Relaxed structures: K3NbO2S2

Films of K3NbO2S2 with (110) faces were cut to different thicknesses. Each has the bulk's composition, and bare surfaces. Indices refer to the conventional cell of the ordered crystal (Fmm2). The in-plane lattice was held at the bulk's, and all atoms relaxed.

The (110) surface of K3NbO2S2 (Fmm2), 6.9 Å film, relaxed in HSE06:
16
Lattice="6.9785 0 0 0 9.1792 0 0 0 19.1502" pbc="T T F"
S 2.246 0.061 6.781
O 4.475 6.688 7.226
K 0.111 6.934 7.711
K 0.115 1.98 7.797
Nb 3.65 7.985 8.114
K 3.412 4.537 8.495
O 2.612 7.113 9.298
S 5.299 9.094 9.432
S 6.33 4.505 9.719
O 2.039 2.523 9.852
K 1.239 9.126 10.655
Nb 1.001 3.396 11.036
K 4.54 2.344 11.439
K 4.536 6.569 11.353
O 0.176 2.099 11.924
S 2.405 4.65 12.369

The (110) surface of K3NbO2S2 (Fmm2), 6.9 Å film, relaxed in PBEsol:
16
Lattice="6.9076 0 0 0 8.947 0 0 0 19.1502" pbc="T T F"
S 2.225 0.096 6.772
O 4.452 6.488 7.211
K 0.119 6.765 7.706
K 0.12 1.959 7.822
Nb 3.619 7.791 8.111
K 3.386 4.38 8.486
O 2.572 6.897 9.294
S 5.263 8.893 9.425
S 6.249 4.42 9.725
O 2.032 2.424 9.856
K 1.218 8.853 10.664
Nb 0.984 3.317 11.039
K 4.483 6.432 11.328
K 4.485 2.292 11.444
O 0.152 2.014 11.94
S 2.379 4.569 12.378

The (110) surface of K3NbO2S2 (Fmm2), 6.9 Å film, relaxed in r2SCAN:
16
Lattice="6.9667 0 0 0 8.9422 0 0 0 19.1502" pbc="T T F"
S 2.287 0.12 6.731
O 4.501 6.486 7.189
K 0.138 6.76 7.672
K 0.136 1.966 7.805
Nb 3.663 7.787 8.083
K 3.418 4.339 8.454
O 2.601 6.894 9.254
S 5.306 8.893 9.414
S 6.304 4.422 9.736
O 2.042 2.423 9.896
K 1.225 8.81 10.696
Nb 0.98 3.316 11.067
K 4.507 6.438 11.345
K 4.505 2.289 11.478
O 0.142 2.015 11.962
S 2.356 4.591 12.419

The (110) surface of K3NbO2S2 (Fmm2), 10.3 Å film, relaxed in HSE06:
24
Lattice="6.9785 0 0 0 9.1792 0 0 0 22.5826" pbc="T T F"
S 2.257 0.091 6.618
O 4.358 6.657 7.136
K 0.02 7.049 7.419
Nb 3.563 7.983 8.011
K 0.347 1.886 8.122
K 3.385 4.591 8.492
O 2.511 7.112 9.2
S 5.301 9.061 9.226
S 6.333 4.824 9.838
O 1.817 2.655 10.236
K 4.264 1.959 11.291
Nb 0.774 3.651 11.291
K 4.264 6.853 11.291
K 0.774 7.716 11.291
O 6.711 2.655 12.347
S 2.195 4.824 12.745
O 6.017 7.112 13.383
S 3.227 9.061 13.357
K 5.142 4.591 14.091
K 1.202 1.886 14.46
Nb 4.965 7.983 14.571
K 1.529 7.049 15.164
O 4.169 6.657 15.446
S 6.271 0.091 15.965

The (110) surface of K3NbO2S2 (Fmm2), 10.3 Å film, relaxed in PBEsol:
24
Lattice="6.9076 0 0 0 8.947 0 0 0 22.5826" pbc="T T F"
S 2.247 0.144 6.66
O 4.339 6.46 7.158
K 0.042 6.869 7.478
K 0.314 1.888 8.133
Nb 3.537 7.789 8.05
K 3.349 4.426 8.494
O 2.465 6.895 9.226
S 5.274 8.841 9.275
S 6.246 4.705 9.836
O 1.81 2.547 10.222
K 4.22 1.947 11.291
Nb 0.767 3.552 11.291
K 4.22 6.655 11.291
K 0.767 7.578 11.291
O 6.631 2.547 12.361
S 2.195 4.705 12.747
S 3.167 8.841 13.308
O 5.976 6.895 13.357
K 5.092 4.426 14.088
K 1.219 1.888 14.45
Nb 4.903 7.789 14.532
K 1.491 6.869 15.105
O 4.101 6.46 15.425
S 6.194 0.144 15.922

The (110) surface of K3NbO2S2 (Fmm2), 10.3 Å film, relaxed in r2SCAN:
24
Lattice="6.9667 0 0 0 8.9422 0 0 0 22.5826" pbc="T T F"
S 2.281 0.155 6.621
O 4.369 6.454 7.147
K 0.043 6.853 7.463
Nb 3.565 7.79 8.025
K 0.295 1.919 8.064
K 3.362 4.388 8.476
O 2.484 6.906 9.202
S 5.306 8.858 9.25
S 6.288 4.671 9.849
O 1.803 2.507 10.208
K 4.257 1.984 11.291
Nb 0.773 3.51 11.291
K 4.257 6.661 11.291
K 0.773 7.639 11.291
O 6.71 2.507 12.374
S 2.225 4.671 12.734
S 3.207 8.858 13.333
O 6.029 6.906 13.381
K 5.151 4.388 14.107
K 1.252 1.919 14.519
Nb 4.948 7.79 14.557
K 1.504 6.853 15.12
O 4.144 6.454 15.435
S 6.233 0.155 15.962

The (110) surface of K3NbO2S2 (Fmm2), 13.7 Å film, relaxed in HSE06:
32
Lattice="6.9785 0 0 0 9.1792 0 0 0 26.015" pbc="T T F"
S 2.309 0.061 6.733
O 4.505 6.654 7.179
K 0.158 6.955 7.661
K 0.213 1.988 7.785
Nb 3.704 7.971 8.063
K 3.475 4.557 8.493
O 2.668 7.113 9.266
S 5.399 9.1 9.286
S 6.337 4.557 9.785
O 2.022 2.578 9.931
K 1.301 9.071 10.739
Nb 0.952 3.426 11.09
K 4.47 2.108 11.39
K 4.444 6.734 11.466
O 0.111 2.149 11.999
S 2.32 4.583 12.593
S 3.105 9.172 13.422
O 5.315 6.738 14.016
K 0.981 2.144 14.549
K 0.956 6.697 14.625
Nb 4.474 8.016 14.925
K 4.125 4.482 15.276
O 3.403 7.168 16.084
S 6.067 9.146 16.23
O 2.758 2.524 16.749
S 0.026 4.51 16.729
K 1.95 9.146 17.522
Nb 1.721 3.381 17.952
K 5.212 6.578 18.23
K 5.267 2.366 18.354
O 0.92 2.065 18.836
S 3.116 4.65 19.282

The (110) surface of K3NbO2S2 (Fmm2), 13.7 Å film, relaxed in PBEsol:
32
Lattice="6.9076 0 0 0 8.947 0 0 0 26.015" pbc="T T F"
S 2.276 0.1 6.781
O 4.483 6.457 7.197
K 0.165 6.782 7.706
K 0.193 1.977 7.843
Nb 3.668 7.77 8.102
K 3.444 4.39 8.496
O 2.62 6.88 9.294
S 5.349 8.89 9.336
S 6.247 4.474 9.819
O 2.011 2.49 9.94
K 1.287 8.821 10.75
Nb 0.94 3.351 11.112
K 4.418 2.087 11.417
K 4.396 6.573 11.474
O 0.095 2.061 12.026
S 2.31 4.487 12.621
S 3.06 0.013 13.394
O 5.275 6.534 13.989
K 0.974 2.1 14.541
K 0.952 6.561 14.598
Nb 4.43 7.824 14.903
K 4.084 4.348 15.265
O 3.359 6.964 16.075
S 6.031 0.001 16.196
O 2.75 2.407 16.721
S 0.021 4.416 16.679
K 1.926 8.863 17.519
Nb 1.702 3.296 17.913
K 5.178 6.45 18.172
K 5.206 2.309 18.309
O 0.887 1.983 18.818
S 3.094 4.573 19.234

The (110) surface of K3NbO2S2 (Fmm2), 13.7 Å film, relaxed in r2SCAN:
32
Lattice="6.9667 0 0 0 8.9422 0 0 0 26.015" pbc="T T F"
S 2.328 0.116 6.706
O 4.523 6.451 7.148
K 0.175 6.775 7.635
K 0.209 1.994 7.784
Nb 3.706 7.767 8.043
K 3.473 4.351 8.447
O 2.648 6.884 9.231
S 5.39 8.895 9.285
S 6.311 4.481 9.8
O 2.01 2.475 9.933
K 1.285 8.781 10.741
Nb 0.943 3.344 11.102
K 4.45 2.096 11.402
K 4.434 6.58 11.45
O 0.092 2.065 12.024
S 2.324 4.493 12.606
S 3.092 0.022 13.409
O 5.324 6.537 13.991
K 0.982 2.109 14.565
K 0.966 6.567 14.613
Nb 4.474 7.815 14.913
K 4.131 4.31 15.274
O 3.407 6.946 16.082
S 6.072 0.01 16.215
S 0.026 4.424 16.73
O 2.768 2.413 16.784
K 1.943 8.822 17.568
Nb 1.71 3.296 17.972
K 5.208 6.465 18.231
K 5.241 2.304 18.38
O 0.893 1.98 18.867
S 3.089 4.587 19.309

The (110) surface of K3NbO2S2 (Fmm2), 17.2 Å film, relaxed in HSE06:
40
Lattice="6.9785 0 0 0 9.1792 0 0 0 29.4474" pbc="T T F"
S 2.274 0.037 6.609
O 4.431 6.633 7.186
K 0.099 6.969 7.588
K 0.262 1.989 7.788
Nb 3.64 7.997 8.007
K 3.412 4.596 8.566
O 2.596 7.192 9.241
S 5.368 9.133 9.184
S 6.353 4.539 9.792
O 1.937 2.466 10.016
K 1.175 8.999 10.835
Nb 0.92 3.401 11.156
K 4.437 2.071 11.311
K 4.457 6.797 11.316
O 0.04 2.215 12.147
S 2.378 4.587 12.557
S 3.166 9.169 13.342
O 5.617 6.899 13.707
K 1.162 2.057 14.724
K 4.651 4.574 14.724
K 1.162 6.766 14.724
Nb 4.651 8.004 14.724
O 3.685 6.899 15.741
S 6.136 9.169 16.106
S 6.924 4.587 16.89
O 2.284 2.215 17.301
K 4.864 2.071 18.137
K 4.845 6.797 18.131
Nb 1.404 3.401 18.291
K 1.148 8.999 18.613
O 0.386 2.466 19.431
S 2.948 4.539 19.655
O 6.706 7.192 20.207
S 3.934 9.133 20.263
K 5.89 4.596 20.881
Nb 5.662 7.997 21.44
K 2.061 1.989 21.66
K 2.225 6.969 21.859
O 4.871 6.633 22.261
S 0.05 0.037 22.839

The (110) surface of K3NbO2S2 (Fmm2), 17.2 Å film, relaxed in PBEsol:
40
Lattice="6.9076 0 0 0 8.947 0 0 0 29.4474" pbc="T T F"
S 2.241 0.071 6.667
O 4.407 6.434 7.222
K 0.105 6.792 7.654
K 0.248 1.975 7.857
Nb 3.603 7.797 8.063
K 3.38 4.429 8.588
S 5.32 8.923 9.247
O 2.546 6.961 9.287
S 6.26 4.453 9.838
O 1.93 2.388 10.035
K 1.152 8.746 10.873
Nb 0.906 3.326 11.19
K 4.386 2.049 11.346
K 4.399 6.631 11.345
O 0.027 2.123 12.185
S 2.357 4.499 12.598
S 3.117 0.017 13.343
O 5.575 6.693 13.699
K 1.15 2.042 14.724
K 4.604 4.417 14.724
K 1.15 6.62 14.724
Nb 4.604 7.809 14.724
O 3.633 6.693 15.748
S 6.09 0.017 16.105
S 6.851 4.499 16.849
O 2.273 2.123 17.262
K 4.821 2.049 18.101
K 4.808 6.631 18.102
Nb 1.394 3.326 18.257
K 1.148 8.746 18.574
O 0.369 2.388 19.412
S 2.948 4.453 19.609
O 6.661 6.961 20.16
S 3.888 8.923 20.2
K 5.827 4.429 20.86
Nb 5.604 7.797 21.385
K 2.052 1.975 21.591
K 2.195 6.792 21.794
O 4.8 6.434 22.225
S 0.059 0.071 22.781

The (110) surface of K3NbO2S2 (Fmm2), 17.2 Å film, relaxed in r2SCAN:
40
Lattice="6.9667 0 0 0 8.9422 0 0 0 29.4474" pbc="T T F"
S 2.284 0.091 6.589
O 4.438 6.431 7.166
K 0.107 6.787 7.576
K 0.249 1.994 7.789
Nb 3.632 7.796 7.998
K 3.399 4.394 8.531
O 2.567 6.965 9.219
S 5.354 8.929 9.191
S 6.317 4.466 9.806
O 1.918 2.374 10.018
K 1.139 8.701 10.859
Nb 0.898 3.323 11.167
K 4.408 2.06 11.317
K 4.425 6.633 11.313
O 0.01 2.134 12.171
S 2.363 4.504 12.571
S 3.15 0.02 13.344
O 5.611 6.68 13.695
K 1.16 2.059 14.724
K 4.643 4.362 14.724
K 1.16 6.62 14.724
Nb 4.643 7.793 14.724
O 3.675 6.68 15.753
S 6.137 0.02 16.103
S 6.924 4.504 16.876
O 2.309 2.134 17.276
K 4.878 2.06 18.13
K 4.862 6.633 18.134
Nb 1.421 3.323 18.28
K 1.181 8.701 18.589
O 0.401 2.374 19.429
S 2.969 4.466 19.642
O 6.72 6.965 20.229
S 3.932 8.929 20.257
K 5.888 4.394 20.916
Nb 5.654 7.796 21.449
K 2.07 1.994 21.659
K 2.213 6.787 21.872
O 4.848 6.431 22.282
S 0.036 0.091 22.858
